Relaxed structures: F-43m CuBr(110) on Fm-3m CaF2(110)

1 cell of CuBr(110) on 1 of CaF2(110), with [1-10] along [1-10]; the film is strained by −3.5% and −3.5% in the plane and +4.1% along its normal. The learned potential PET-MAD placed the film on the substrate, for up to three pairs of terminations. DFT then relaxed up to 6 Å on each side of the interface, with the rest of the substrate held and the rest of the film rigid, and the same atoms of each slab alone.

The strained slab of F-43m CuBr(110) alone (12 Br and 12 Cu atoms), relaxed in r2SCAN+rVV10:
24
Lattice="3.8374 0 0 0 5.4269 0 0 0 38.4" pbc="T T F"
Br 3.818 2.082 7.667
Cu 1.902 2.758 8.972
Cu 3.814 1.204 9.851
Br 1.901 4.933 9.977
Cu 1.92 3.264 11.623
Br 3.832 1.902 12.138
Cu 3.826 0.44 14.029
Br 1.906 4.399 14.029
Br 3.825 1.686 16.098
Cu 1.907 3.153 16.098
Cu 3.826 0.44 18.167
Br 1.906 4.399 18.168
Br 3.825 1.686 20.237
Cu 1.907 3.153 20.237
Cu 3.826 0.44 22.306
Br 1.906 4.399 22.306
Br 3.825 1.686 24.376
Cu 1.907 3.153 24.375
Br 1.908 4.603 26.276
Cu 3.829 0.544 26.761
Br 3.823 2.197 28.425
Cu 1.904 3.868 28.565
Cu 3.829 0.006 29.415
Br 1.909 4.797 30.733
